Relaxed structures from a DFT study of these cases:
- tetrakis(dimethylamido)hafnium adsorbed on a full inhibitor layer of HCOOH (bound by HCOOH → CHO2* + ½ H2; 7.4 per nm²) on bare W(110)
- the reaction Hf(NMe2)4 → C8H23HfN4* + H* (by C-H scission; Hf(NMe2)4 = tetrakis(dimethylamido)hafnium) at a full inhibitor layer of HCOOH (bound by HCOOH → CHO2* + ½ H2; 7.4 per nm²) on bare W(110)
- the reaction Hf(NMe2)4 → Hf(NMe2)3* + NMe2* (Hf(NMe2)4 = tetrakis(dimethylamido)hafnium) at a full inhibitor layer of HCOOH (bound by HCOOH → CHO2* + ½ H2; 7.4 per nm²) on bare W(110)
- the reaction [CHO2]* + Hf(NMe2)4 → NMe2* + [CHO2]Hf(NMe2)3* (Hf(NMe2)4 = tetrakis(dimethylamido)hafnium) at a full inhibitor layer of HCOOH (bound by HCOOH → CHO2* + ½ H2; 7.4 per nm²) on bare W(110)
- tetrakis(dimethylamido)hafnium adsorbed on a full inhibitor layer of HCOOH (bound by HCOOH → CHO2* + ½ H2; 7.4 per nm²), less one molecule per cell, on bare W(110)
- the reaction Hf(NMe2)4 → C8H23HfN4* + H* (by C-H scission; Hf(NMe2)4 = tetrakis(dimethylamido)hafnium) at a full inhibitor layer of HCOOH (bound by HCOOH → CHO2* + ½ H2; 7.4 per nm²), less one molecule per cell, on bare W(110)
- the reaction Hf(NMe2)4 → Hf(NMe2)3* + NMe2* (Hf(NMe2)4 = tetrakis(dimethylamido)hafnium) at a full inhibitor layer of HCOOH (bound by HCOOH → CHO2* + ½ H2; 7.4 per nm²), less one molecule per cell, on bare W(110)
- the reaction [CHO2]* + Hf(NMe2)4 → NMe2* + [CHO2]Hf(NMe2)3* (Hf(NMe2)4 = tetrakis(dimethylamido)hafnium) at a full inhibitor layer of HCOOH (bound by HCOOH → CHO2* + ½ H2; 7.4 per nm²), less one molecule per cell, on bare W(110)

They can include metastable forms and reference structures, such as a clean host or a free molecule. Learned potentials proposed many of the starting structures, and made any amorphous part.

A slab (C18H34HfN4O20W84), relaxed in r2SCAN+rVV10 with the first 42 atoms held:
161
Lattice="12.9382 0 0 -5.9863 11.47 0 0 0 30" pbc="T T F"
W 3.862 0.273 6
W 11.586 0.819 6
W 6.373 1.365 6
W 1.159 1.912 6
W 8.883 2.458 6
W 3.669 3.004 6
W -1.545 3.55 6
W 6.179 4.096 6
W 0.965 4.643 6
W 8.69 5.189 6
W 3.476 5.735 6
W -1.738 6.281 6
W 5.986 6.827 6
W 0.772 7.374 6
W 8.497 7.92 6
W 3.283 8.466 6
W -1.931 9.012 6
W 5.793 9.558 6
W 0.579 10.104 6
W -4.635 10.651 6
W 3.09 11.197 6
W 0 0 8.235
W 7.724 0.546 8.235
W 2.51 1.092 8.235
W 10.235 1.639 8.235
W 5.021 2.185 8.235
W -0.193 2.731 8.235
W 7.531 3.277 8.235
W 2.317 3.823 8.235
W 10.042 4.37 8.235
W 4.828 4.916 8.235
W -0.386 5.462 8.235
W 7.338 6.008 8.235
W 2.124 6.554 8.235
W -3.09 7.101 8.235
W 4.635 7.647 8.235
W -0.579 8.193 8.235
W 7.145 8.739 8.235
W 1.931 9.285 8.235
W -3.283 9.832 8.235
W 4.441 10.378 8.235
W -0.772 10.924 8.235
W 6.376 1.38 10.45
W -1.939 8.994 10.447
W 3.867 0.261 10.462
W 11.594 0.822 10.465
W 1.17 1.903 10.474
W 8.887 2.456 10.46
W 3.666 3.002 10.471
W -1.537 3.547 10.467
W 6.178 4.096 10.473
W 0.964 4.646 10.47
W 8.695 5.189 10.462
W 3.471 5.735 10.465
W -1.74 6.285 10.47
W 5.989 6.828 10.462
W 0.765 7.371 10.47
W 8.493 7.929 10.471
W 3.286 8.467 10.467
W 5.786 9.565 10.466
W 0.578 10.101 10.468
W -4.629 10.648 10.473
W 3.083 11.201 10.465
W -0.779 10.921 12.559
W 12.914 0.039 12.676
W 7.729 0.521 12.673
W 2.508 1.077 12.71
W 10.206 1.679 12.663
W 5.047 2.149 12.67
W -0.223 2.738 12.676
W 7.518 3.284 12.656
W 2.365 3.811 12.679
W 10.001 4.381 12.665
W 4.842 4.906 12.66
W -0.349 5.465 12.681
W 7.316 6.026 12.66
W 2.147 6.517 12.677
W -3.07 7.096 12.677
W 4.622 7.678 12.672
W -0.579 8.184 12.695
W 7.142 8.726 12.669
W 1.923 9.304 12.67
W -3.275 9.839 12.698
W 4.445 10.371 12.674
O 9.972 1.635 14.733
O 7.301 3.173 14.742
O 9.925 4.593 14.741
O 5.062 5.035 14.744
O 7.098 5.956 14.743
O 7.364 8.8 14.748
O 1.719 9.225 14.747
O 7.989 0.598 14.761
O 2.522 1.348 14.768
O 5.276 2.225 14.759
O -0.266 2.98 14.753
O 2.432 3.581 14.759
O -0.318 5.215 14.755
O 2.387 6.591 14.754
O -3.135 6.825 14.757
O 4.374 7.622 14.753
O -0.354 8.387 14.778
O -3.519 9.682 14.763
O 4.677 10.467 14.752
O 6.689 11.447 14.758
C 8.981 1.135 15.326
C 2.503 2.466 15.347
C 6.301 2.674 15.332
C -0.294 4.096 15.336
C 6.071 5.526 15.325
C 9.825 5.703 15.33
C 3.377 7.113 15.333
C 0.695 8.797 15.346
C -4.545 9.231 15.336
C 5.681 10.958 15.335
H 4.747 0.323 16.297
H 8.984 1.175 16.42
H 2.55 2.468 16.441
H 6.332 2.626 16.427
H -0.297 4.096 16.432
H 6.05 5.578 16.42
H 9.758 5.689 16.423
H 3.368 7.127 16.429
H 0.719 8.784 16.444
H -4.546 9.22 16.432
H 5.675 10.961 16.431
H -1.562 10.079 16.587
H -0.552 6.578 16.813
C -1.684 11.082 17.008
H -2.765 11.291 17.028
H -2.683 7.854 17.108
H 3.004 9.904 17.059
H 1.72 11.086 17.317
C 2.446 10.454 17.833
C -0.41 6.663 17.9
H 0.666 6.673 18.095
C -2.46 7.882 18.184
H 5.115 1.815 18.321
N -1.091 11.182 18.331
H -0.825 5.755 18.367
N -1.032 7.855 18.432
H 3.165 11.107 18.357
H -2.909 8.8 18.587
H -2.973 7.033 18.665
H 3.221 8.035 18.76
N 1.762 9.572 18.753
C 4.669 1.007 18.924
H 3.595 1.235 19.014
Hf -0.23 9.553 19.193
C 2.675 8.695 19.453
H 5.103 1.062 19.926
H 3.431 9.259 20.023
H 2.138 8.057 20.162
N -0.424 9.569 21.224
H 0.911 11.193 21.3
H -1.711 7.941 21.499
C 0.313 10.565 21.971
C -1.177 8.69 22.088
H -0.352 11.231 22.543
H -1.918 9.242 22.687
H 1.01 10.105 22.689
H -0.524 8.158 22.797

A slab (C18H34HfN4O20W84), relaxed in r2SCAN+rVV10 with the first 42 atoms held:
161
Lattice="12.9382 0 0 -5.9863 11.47 0 0 0 30" pbc="T T F"
W 3.862 0.273 6
W 11.586 0.819 6
W 6.373 1.365 6
W 1.159 1.912 6
W 8.883 2.458 6
W 3.669 3.004 6
W -1.545 3.55 6
W 6.179 4.096 6
W 0.965 4.643 6
W 8.69 5.189 6
W 3.476 5.735 6
W -1.738 6.281 6
W 5.986 6.827 6
W 0.772 7.374 6
W 8.497 7.92 6
W 3.283 8.466 6
W -1.931 9.012 6
W 5.793 9.558 6
W 0.579 10.104 6
W -4.635 10.651 6
W 3.09 11.197 6
W 0 0 8.235
W 7.724 0.546 8.235
W 2.51 1.092 8.235
W 10.235 1.639 8.235
W 5.021 2.185 8.235
W -0.193 2.731 8.235
W 7.531 3.277 8.235
W 2.317 3.823 8.235
W 10.042 4.37 8.235
W 4.828 4.916 8.235
W -0.386 5.462 8.235
W 7.338 6.008 8.235
W 2.124 6.554 8.235
W -3.09 7.101 8.235
W 4.635 7.647 8.235
W -0.579 8.193 8.235
W 7.145 8.739 8.235
W 1.931 9.285 8.235
W -3.283 9.832 8.235
W 4.441 10.378 8.235
W -0.772 10.924 8.235
W 6.377 1.382 10.446
W 3.868 0.264 10.467
W 11.594 0.82 10.465
W 1.169 1.901 10.473
W 8.888 2.456 10.463
W 3.665 3.004 10.469
W -1.537 3.544 10.467
W 6.177 4.098 10.47
W 0.96 4.645 10.47
W 8.695 5.187 10.459
W 3.468 5.735 10.461
W -1.743 6.282 10.473
W 5.988 6.826 10.459
W 0.761 7.37 10.471
W 8.493 7.927 10.473
W 3.284 8.467 10.463
W -1.942 8.997 10.461
W 5.786 9.566 10.462
W 0.581 10.104 10.467
W -4.628 10.646 10.477
W 3.084 11.204 10.464
W -0.767 10.948 12.575
W -0.015 0.029 12.677
W 7.719 0.519 12.677
W 2.506 1.091 12.705
W 10.211 1.676 12.665
W 5.047 2.152 12.671
W -0.224 2.724 12.676
W 7.521 3.289 12.652
W 2.359 3.813 12.672
W 10.001 4.373 12.672
W 4.833 4.914 12.657
W -0.357 5.452 12.685
W 7.308 6.018 12.66
W 2.148 6.52 12.667
W -3.085 7.07 12.676
W 4.612 7.674 12.662
W -0.559 8.145 12.693
W 7.137 8.725 12.656
W 1.93 9.309 12.656
W -3.307 9.835 12.736
W 4.446 10.374 12.671
H -1.57 9.654 13.63
O 9.973 1.646 14.748
O 7.315 3.189 14.75
O 5.045 5.043 14.746
O 7.088 5.951 14.747
O 7.283 8.738 14.744
O 7.995 0.599 14.778
O 2.526 1.366 14.797
O 5.269 2.287 14.759
O -0.273 2.958 14.764
O 2.42 3.603 14.767
O 9.898 4.581 14.757
O -0.33 5.195 14.776
O 2.402 6.575 14.762
O -3.164 6.816 14.773
O 4.383 7.623 14.752
O -0.249 8.13 14.81
O 1.725 9.209 14.754
O -3.613 9.651 14.832
O 4.671 10.47 14.763
O 6.699 11.425 14.77
C 8.979 1.157 15.338
C 6.3 2.725 15.335
C -0.31 4.072 15.346
C 6.056 5.532 15.325
C 9.766 5.691 15.337
C 3.4 7.093 15.331
C 0.778 8.615 15.332
C 5.684 10.946 15.341
C 2.495 2.495 15.358
C -4.64 9.152 15.359
H 4.484 0.306 15.452
H 0.247 11.182 15.756
C -0.798 11.211 16.054
H 8.962 1.223 16.432
H 6.312 2.699 16.432
H -0.328 4.065 16.443
H 6.029 5.592 16.42
H 9.631 5.671 16.424
H 3.41 7.084 16.428
H 0.876 8.475 16.423
H 5.681 10.946 16.438
H 2.534 2.51 16.455
H -4.661 9.076 16.453
H -1.091 6.641 16.73
H -3.169 11.19 16.679
H 2.533 9.934 16.818
N -1.189 10.618 17.151
H 1.229 6.158 17.259
C -2.596 10.813 17.528
H -2.008 7.785 17.703
C -1.244 6.994 17.756
C 2.952 10.061 17.82
H 3.504 11.011 17.815
H -3.031 9.87 17.864
H 3.691 9.261 17.978
C 1.047 6.5 18.289
N -0.003 7.497 18.33
H 3.331 0.049 18.361
H -1.662 6.177 18.364
Hf 0.025 9.483 18.578
H 1.976 6.912 18.69
H 0.779 5.619 18.889
N 1.938 10.064 18.866
H 5.558 0.37 20.02
H 2.973 11.403 20.134
C 2.522 10.401 20.151
N -0.95 9.816 20.304
H 3.318 9.692 20.421
C -0.973 11.203 20.73
H 3.988 0.123 20.801
H -1.619 7.916 20.848
H 1.77 10.375 20.941
C -1.665 8.945 21.207
H -2.722 9.236 21.293
H -0.497 11.337 21.712
H -1.236 8.973 22.219

A slab (C18H34HfN4O20W84), relaxed in r2SCAN+rVV10 with the first 42 atoms held:
161
Lattice="12.9382 0 0 -5.9863 11.47 0 0 0 30" pbc="T T F"
W 3.862 0.273 6
W 11.586 0.819 6
W 6.373 1.365 6
W 1.159 1.912 6
W 8.883 2.458 6
W 3.669 3.004 6
W -1.545 3.55 6
W 6.179 4.096 6
W 0.965 4.643 6
W 8.69 5.189 6
W 3.476 5.735 6
W -1.738 6.281 6
W 5.986 6.827 6
W 0.772 7.374 6
W 8.497 7.92 6
W 3.283 8.466 6
W -1.931 9.012 6
W 5.793 9.558 6
W 0.579 10.104 6
W -4.635 10.651 6
W 3.09 11.197 6
W 0 0 8.235
W 7.724 0.546 8.235
W 2.51 1.092 8.235
W 10.235 1.639 8.235
W 5.021 2.185 8.235
W -0.193 2.731 8.235
W 7.531 3.277 8.235
W 2.317 3.823 8.235
W 10.042 4.37 8.235
W 4.828 4.916 8.235
W -0.386 5.462 8.235
W 7.338 6.008 8.235
W 2.124 6.554 8.235
W -3.09 7.101 8.235
W 4.635 7.647 8.235
W -0.579 8.193 8.235
W 7.145 8.739 8.235
W 1.931 9.285 8.235
W -3.283 9.832 8.235
W 4.441 10.378 8.235
W -0.772 10.924 8.235
W 6.377 1.382 10.446
W 3.869 0.264 10.466
W 11.594 0.82 10.465
W 1.169 1.902 10.473
W 8.889 2.456 10.463
W 3.665 3.005 10.468
W -1.537 3.544 10.467
W 6.177 4.098 10.47
W 0.96 4.645 10.47
W 8.695 5.187 10.459
W 3.469 5.735 10.46
W -1.743 6.281 10.472
W 5.988 6.825 10.459
W 0.761 7.369 10.471
W 8.492 7.926 10.473
W 3.284 8.467 10.463
W -1.942 8.997 10.461
W 5.786 9.565 10.463
W 0.581 10.104 10.466
W -4.628 10.646 10.477
W 3.084 11.203 10.464
W -0.767 10.948 12.574
W -0.016 0.03 12.676
W 7.719 0.518 12.676
W 2.505 1.092 12.704
W 10.21 1.676 12.665
W 5.046 2.152 12.67
W -0.225 2.724 12.676
W 7.521 3.289 12.652
W 2.359 3.814 12.671
W 10 4.373 12.673
W 4.834 4.914 12.657
W -0.357 5.452 12.685
W 7.309 6.018 12.66
W 2.148 6.521 12.666
W -3.086 7.07 12.675
W 4.612 7.673 12.662
W -0.56 8.144 12.691
W 7.137 8.725 12.656
W 1.93 9.308 12.655
W -3.307 9.835 12.736
W 4.447 10.373 12.67
H -1.571 9.655 13.629
O 9.971 1.644 14.749
O 7.315 3.188 14.75
O 5.046 5.043 14.745
O 7.088 5.95 14.747
O 7.284 8.738 14.744
O 7.993 0.598 14.777
O 2.524 1.367 14.795
O 5.269 2.288 14.759
O -0.273 2.959 14.763
O 2.42 3.604 14.767
O 9.9 4.582 14.758
O -0.329 5.197 14.776
O 2.402 6.574 14.761
O -3.161 6.817 14.773
O 4.383 7.622 14.753
O -0.253 8.13 14.81
O 1.723 9.207 14.755
O -3.612 9.651 14.831
O 4.673 10.469 14.763
O 6.7 11.426 14.769
C 8.977 1.155 15.338
C 6.3 2.725 15.335
C -0.31 4.073 15.346
C 6.056 5.531 15.325
C 9.771 5.692 15.338
C 3.4 7.09 15.331
C 0.776 8.611 15.332
C 5.686 10.945 15.34
H 4.478 0.305 15.428
C 2.493 2.496 15.357
C -4.639 9.151 15.359
H 0.241 11.179 15.728
C -0.803 11.211 16.03
H 8.959 1.22 16.432
H 6.312 2.698 16.432
H -0.328 4.066 16.443
H 6.031 5.591 16.42
H 9.643 5.673 16.427
H 3.412 7.077 16.428
H 0.875 8.467 16.423
H 5.684 10.943 16.437
H 2.532 2.51 16.454
H -4.659 9.075 16.453
H -3.17 11.204 16.664
H -1.083 6.659 16.755
H 2.592 9.805 16.815
N -1.191 10.623 17.128
H 1.236 6.143 17.271
C -2.597 10.821 17.509
H -1.963 7.844 17.711
H 3.536 10.97 17.728
C -1.223 7.03 17.776
H -3.033 9.878 17.842
C 2.985 10.024 17.811
H 3.72 9.246 18.067
H 3.336 0.052 18.346
C 1.062 6.49 18.301
N 0.032 7.506 18.343
H -1.668 6.238 18.397
Hf 0.045 9.497 18.553
H 1.999 6.884 18.702
N 1.945 10.125 18.828
H 0.777 5.615 18.902
H 5.505 0.422 19.931
H 8.927 0.133 19.965
C 2.499 10.603 20.081
N -0.933 9.86 20.269
H 3.296 9.937 20.442
H 3.951 0.141 20.733
C -0.998 11.255 20.662
H -1.547 7.954 20.862
H 1.732 10.654 20.855
C -1.622 8.99 21.195
H -2.687 9.252 21.275
H -0.52 11.428 21.637
H -1.194 9.057 22.205

A slab (C18H34HfN4O20W84), relaxed in r2SCAN+rVV10 with the first 42 atoms held:
161
Lattice="12.9382 0 0 -5.9863 11.47 0 0 0 30" pbc="T T F"
W 3.862 0.273 6
W 11.586 0.819 6
W 6.373 1.365 6
W 1.159 1.912 6
W 8.883 2.458 6
W 3.669 3.004 6
W -1.545 3.55 6
W 6.179 4.096 6
W 0.965 4.643 6
W 8.69 5.189 6
W 3.476 5.735 6
W -1.738 6.281 6
W 5.986 6.827 6
W 0.772 7.374 6
W 8.497 7.92 6
W 3.283 8.466 6
W -1.931 9.012 6
W 5.793 9.558 6
W 0.579 10.104 6
W -4.635 10.651 6
W 3.09 11.197 6
W 0 0 8.235
W 7.724 0.546 8.235
W 2.51 1.092 8.235
W 10.235 1.639 8.235
W 5.021 2.185 8.235
W -0.193 2.731 8.235
W 7.531 3.277 8.235
W 2.317 3.823 8.235
W 10.042 4.37 8.235
W 4.828 4.916 8.235
W -0.386 5.462 8.235
W 7.338 6.008 8.235
W 2.124 6.554 8.235
W -3.09 7.101 8.235
W 4.635 7.647 8.235
W -0.579 8.193 8.235
W 7.145 8.739 8.235
W 1.931 9.285 8.235
W -3.283 9.832 8.235
W 4.441 10.378 8.235
W -0.772 10.924 8.235
W 6.369 1.382 10.444
W 6.188 4.115 10.449
W 3.845 0.254 10.464
W 11.594 0.827 10.474
W 1.163 1.906 10.468
W 8.884 2.459 10.471
W 3.663 2.996 10.471
W -1.534 3.545 10.475
W 0.972 4.635 10.484
W 8.697 5.185 10.466
W 3.47 5.735 10.471
W -1.735 6.281 10.469
W 5.989 6.829 10.456
W 0.768 7.369 10.471
W 8.492 7.925 10.463
W 3.284 8.467 10.463
W -1.938 8.995 10.452
W 5.782 9.567 10.461
W 0.577 10.099 10.466
W -4.629 10.659 10.483
W 3.077 11.208 10.466
W 5.035 2.173 12.548
W -0.787 10.93 12.56
W 12.914 0.04 12.683
W 7.713 0.537 12.682
W 10.212 1.678 12.677
W -0.205 2.729 12.71
W 7.505 3.278 12.675
W 2.371 3.778 12.704
W 10.015 4.372 12.665
W 4.857 4.907 12.656
W -0.34 5.463 12.68
W 7.322 6.021 12.654
W 2.152 6.539 12.674
W -3.065 7.093 12.666
W 4.625 7.677 12.661
W -0.575 8.183 12.691
W 7.135 8.719 12.655
W 1.916 9.305 12.67
W -3.29 9.802 12.691
W 4.426 10.373 12.654
W 2.582 1.047 12.821
O 7.332 3.197 14.699
O 5.083 5.075 14.728
O 7.124 5.969 14.746
O -3.104 6.828 14.744
O 4.408 7.657 14.742
O 7.332 8.728 14.742
O 4.609 10.411 14.742
H -1.324 10.883 14.685
O 6.627 11.361 14.746
O 7.974 0.565 14.752
N 3.011 0.784 14.765
O 9.97 1.578 14.759
O -0.259 3.021 14.784
O 2.45 3.915 14.779
O 9.951 4.598 14.758
O -0.305 5.257 14.764
O 2.404 6.665 14.761
O -0.364 8.375 14.777
O 1.694 9.252 14.758
O -3.52 9.528 14.758
C 4.281 0.281 15.28
C 8.991 1.024 15.335
H 5.053 1.056 15.341
C 6.081 5.565 15.324
C 9.873 5.72 15.331
C 3.398 7.192 15.33
C 0.666 8.82 15.348
C -4.545 9.071 15.328
C 5.624 10.871 15.325
C -0.284 4.143 15.354
H 1.23 1.563 15.582
C 2.079 0.952 15.87
C 7.453 3.221 15.943
C 2.961 4.007 15.908
H -4.282 11.444 16.194
H -1.827 11.314 16.279
H 9.026 0.938 16.427
O 3.864 3.246 16.363
H 8.381 3.646 16.35
H 6.037 5.631 16.419
H 9.837 5.729 16.427
H 3.385 7.247 16.425
H 0.664 8.846 16.444
H -4.511 8.966 16.418
H 5.636 10.847 16.421
H -0.296 4.152 16.45
H 2.574 4.801 16.564
H 2.584 1.401 16.728
O 6.587 2.779 16.744
H 1.554 3.064 17.755
H 0.956 11.193 17.93
Hf 4.95 2.903 18.124
H 7.565 1.275 18.508
H -1.401 10.6 18.484
H 7.718 5.525 18.584
C 6.836 0.49 18.716
N 5.49 1.025 18.761
C 1.74 3.077 18.829
H 7.857 3.764 18.751
N 5.902 4.506 18.982
N 3.15 3.022 19.12
C 7.335 4.645 19.129
H 5.519 6.585 19.082
H 3.536 0.379 19.179
H 1.268 3.981 19.247
C -1.429 11.465 19.169
H 1.205 2.214 19.26
H 4.136 5.537 19.46
C 5.217 5.642 19.567
H 7.112 0.02 19.672
H 7.622 4.775 20.183
H -1.196 11.079 20.174
C 3.357 2.949 20.559
H 5.445 5.749 20.639
H 4.423 2.896 20.804
H 2.877 2.058 20.992
H 2.945 3.83 21.075

A slab (C18H34HfN4O20W84), relaxed in r2SCAN+rVV10 with the first 42 atoms held:
161
Lattice="12.9382 0 0 -5.9863 11.47 0 0 0 30" pbc="T T F"
W 3.862 0.273 6
W 11.586 0.819 6
W 6.373 1.365 6
W 1.159 1.912 6
W 8.883 2.458 6
W 3.669 3.004 6
W -1.545 3.55 6
W 6.179 4.096 6
W 0.965 4.643 6
W 8.69 5.189 6
W 3.476 5.735 6
W -1.738 6.281 6
W 5.986 6.827 6
W 0.772 7.374 6
W 8.497 7.92 6
W 3.283 8.466 6
W -1.931 9.012 6
W 5.793 9.558 6
W 0.579 10.104 6
W -4.635 10.651 6
W 3.09 11.197 6
W 0 0 8.235
W 7.724 0.546 8.235
W 2.51 1.092 8.235
W 10.235 1.639 8.235
W 5.021 2.185 8.235
W -0.193 2.731 8.235
W 7.531 3.277 8.235
W 2.317 3.823 8.235
W 10.042 4.37 8.235
W 4.828 4.916 8.235
W -0.386 5.462 8.235
W 7.338 6.008 8.235
W 2.124 6.554 8.235
W -3.09 7.101 8.235
W 4.635 7.647 8.235
W -0.579 8.193 8.235
W 7.145 8.739 8.235
W 1.931 9.285 8.235
W -3.283 9.832 8.235
W 4.441 10.378 8.235
W -0.772 10.924 8.235
W 3.852 0.266 10.476
W 11.597 0.828 10.473
W 6.363 1.372 10.454
W 1.168 1.909 10.468
W 8.89 2.459 10.459
W 3.662 2.996 10.48
W -1.534 3.547 10.476
W 6.186 4.108 10.46
W 0.967 4.635 10.484
W 8.701 5.196 10.455
W 3.467 5.737 10.464
W -1.736 6.279 10.475
W 5.991 6.832 10.451
W 0.765 7.367 10.472
W 8.492 7.925 10.467
W 3.284 8.47 10.462
W -1.941 8.994 10.454
W 5.784 9.569 10.459
W 0.575 10.097 10.462
W -4.627 10.658 10.483
W 3.083 11.204 10.46
W 5.058 2.17 12.635
W 7.509 3.307 12.58
W 4.827 4.948 12.633
W -0.775 10.918 12.564
W -0.008 0.04 12.677
W 7.736 0.515 12.653
W 10.208 1.682 12.666
W -0.195 2.727 12.706
W 2.35 3.79 12.7
W 9.981 4.362 12.678
W -0.35 5.456 12.691
W 7.315 6.015 12.663
W 2.139 6.539 12.666
W -3.073 7.087 12.675
W 4.625 7.692 12.657
W -0.58 8.18 12.693
W 7.126 8.711 12.651
W 1.917 9.312 12.668
W -3.291 9.8 12.701
W 4.438 10.381 12.661
W 2.62 1.038 12.815
O 6.381 2.788 14.355
H 5.198 0.147 14.614
O 7.966 0.64 14.748
N 3.137 0.771 14.745
O 5.006 5.104 14.718
O 2.407 6.707 14.74
O 4.411 7.691 14.742
O 7.285 8.695 14.744
O 4.638 10.454 14.744
O 9.977 1.621 14.76
O -0.296 2.979 14.784
O 2.593 3.75 14.796
O 9.882 4.57 14.777
O -0.382 5.214 14.783
O 7.102 5.866 14.754
O -3.14 6.802 14.755
O -0.363 8.389 14.78
O 1.69 9.28 14.758
O -3.577 9.507 14.758
O 6.675 11.371 14.756
C 4.317 0.12 15.304
C 8.98 1.106 15.333
C 6.028 5.526 15.325
C 9.811 5.695 15.347
C 3.401 7.223 15.322
C 0.664 8.846 15.348
C -4.598 9.051 15.331
C 5.658 10.902 15.329
C -0.402 4.091 15.361
H 1.34 1.564 15.516
C 6.598 2.941 15.602
H -1.882 10.561 15.602
C 2.222 1.027 15.846
H 7.594 3.33 15.856
C 2.496 4.269 15.921
H 1.751 5.05 16.095
H 4.683 0.677 16.173
H 1.906 0.077 16.295
H 8.993 1.062 16.429
H 5.982 5.589 16.419
H 9.758 5.706 16.441
H 3.382 7.26 16.418
H 0.659 8.88 16.444
H -4.567 8.962 16.423
H 5.661 10.883 16.425
O 5.771 2.677 16.493
H -0.513 4.083 16.452
H 2.729 1.6 16.632
O 3.223 3.952 16.914
H 0.153 11.138 17.743
H 7.645 3.335 18.143
H 7.773 5.102 18.071
H 6.95 1.146 18.275
Hf 4.532 3.062 18.252
H -2.243 10.815 18.371
C 6.168 0.432 18.54
N 4.892 1.092 18.702
C 7.396 4.256 18.671
H 1.635 4.482 18.682
N 5.973 4.359 18.913
C 3.875 0.148 19.115
H 2.913 0.648 19.244
H 5.998 6.454 19.213
H 0.491 11.395 19.466
H 7.963 4.259 19.614
N 3.107 3.39 19.699
C 1.866 4.129 19.687
C 5.68 5.529 19.719
H 4.61 5.599 19.918
H 1.024 3.511 20.037
H -1.851 11.134 20.069
H 1.909 5.006 20.353
H 6.205 5.498 20.686
C 3.392 2.919 21.043
H 4.317 2.339 21.066
H 2.583 2.278 21.427
H 3.502 3.756 21.749

A slab (C18H34HfN4O20W84), relaxed in r2SCAN+rVV10 with the first 42 atoms held:
161
Lattice="12.9382 0 0 -5.9863 11.47 0 0 0 30" pbc="T T F"
W 3.862 0.273 6
W 11.586 0.819 6
W 6.373 1.365 6
W 1.159 1.912 6
W 8.883 2.458 6
W 3.669 3.004 6
W -1.545 3.55 6
W 6.179 4.096 6
W 0.965 4.643 6
W 8.69 5.189 6
W 3.476 5.735 6
W -1.738 6.281 6
W 5.986 6.827 6
W 0.772 7.374 6
W 8.497 7.92 6
W 3.283 8.466 6
W -1.931 9.012 6
W 5.793 9.558 6
W 0.579 10.104 6
W -4.635 10.651 6
W 3.09 11.197 6
W 0 0 8.235
W 7.724 0.546 8.235
W 2.51 1.092 8.235
W 10.235 1.639 8.235
W 5.021 2.185 8.235
W -0.193 2.731 8.235
W 7.531 3.277 8.235
W 2.317 3.823 8.235
W 10.042 4.37 8.235
W 4.828 4.916 8.235
W -0.386 5.462 8.235
W 7.338 6.008 8.235
W 2.124 6.554 8.235
W -3.09 7.101 8.235
W 4.635 7.647 8.235
W -0.579 8.193 8.235
W 7.145 8.739 8.235
W 1.931 9.285 8.235
W -3.283 9.832 8.235
W 4.441 10.378 8.235
W -0.772 10.924 8.235
W 3.863 0.268 10.457
W 11.594 0.825 10.458
W 6.361 1.353 10.473
W 1.165 1.91 10.468
W 8.886 2.455 10.46
W 3.663 2.999 10.469
W -1.541 3.55 10.466
W 6.176 4.092 10.469
W 0.961 4.646 10.472
W 8.693 5.188 10.458
W 3.467 5.736 10.464
W -1.748 6.277 10.459
W 5.989 6.826 10.454
W 0.773 7.368 10.461
W 8.493 7.925 10.462
W 3.284 8.47 10.474
W -1.926 9.023 10.471
W 5.789 9.567 10.459
W 0.585 10.113 10.474
W -4.625 10.651 10.474
W 3.082 11.199 10.468
W 7.519 3.287 12.644
W 4.834 4.907 12.649
W -0.571 8.139 12.582
W 7.136 8.726 12.65
W -0.006 0.05 12.657
W 7.734 0.518 12.673
W 2.504 1.093 12.691
W 10.205 1.679 12.658
W 5.037 2.13 12.674
W -0.232 2.743 12.675
W 2.356 3.814 12.677
W 9.998 4.386 12.664
W -0.355 5.465 12.692
W 7.312 6.024 12.653
W 2.149 6.528 12.688
W -3.092 7.08 12.666
W 4.638 7.673 12.652
W 1.958 9.287 12.674
W -3.306 9.836 12.69
W 4.472 10.384 12.659
W -0.762 10.882 12.803
H -0.013 8.305 14.494
O 9.973 1.672 14.746
O 7.318 3.202 14.74
O 5.051 5.038 14.744
O 7.09 5.954 14.739
O 4.447 7.616 14.735
O 7.28 8.769 14.746
N -0.858 10.289 14.733
O 4.743 10.506 14.74
O 12.741 0.009 14.754
O 7.987 0.635 14.777
O 2.485 1.354 14.767
O 5.268 2.317 14.75
O -0.298 2.974 14.755
O 2.403 3.59 14.77
O 9.892 4.587 14.754
O -0.342 5.212 14.794
O 2.448 6.598 14.776
O -3.189 6.818 14.765
O 2.006 9.307 14.782
O -3.609 9.654 14.76
H -1.736 8.411 15.143
C -0.762 8.899 15.102
C 8.972 1.196 15.334
C 2.457 2.469 15.346
C 6.301 2.743 15.326
C 6.061 5.532 15.32
C 9.75 5.693 15.334
C 3.481 7.06 15.326
C -4.628 9.19 15.332
C 5.746 10.998 15.325
C -0.345 4.08 15.35
H 4.562 0.613 15.667
C 2.341 9.549 15.939
C -1.211 11.054 15.914
H -0.284 8.777 16.08
H 3.127 10.271 16.151
H 8.954 1.268 16.43
H 2.481 2.464 16.442
H 6.315 2.712 16.423
H -0.395 4.055 16.445
H 6.038 5.596 16.415
H 9.612 5.68 16.421
H 3.55 6.987 16.418
H -4.618 9.159 16.429
H -2.095 10.623 16.401
H 5.734 11.007 16.423
H -0.371 11.023 16.629
H 1.511 5.49 16.893
O 1.814 8.961 16.971
H 3.131 4.861 17.068
C 2.23 5.126 17.639
H -2.24 8 17.587
H -1.704 5.538 17.893
H 1.825 4.204 18.082
H -1.186 9.179 18.369
Hf 1.332 7.762 18.519
C -1.624 8.179 18.481
N -0.59 7.173 18.636
N 2.496 6.13 18.659
C -1.136 5.842 18.783
H -0.337 5.114 18.937
H 4.481 5.536 19.06
H 3.601 9.169 19.32
H -2.289 8.206 19.356
C 3.53 5.721 19.581
H -1.815 5.784 19.645
H 3.259 4.791 20.1
N 1.694 8.854 20.165
C 3.012 9.461 20.199
H 2.957 10.559 20.202
H 3.697 6.491 20.336
H 3.582 9.15 21.086
H -0.102 8.762 21.229
C 0.883 9.224 21.302
H 0.748 10.314 21.363
H 1.343 8.9 22.245
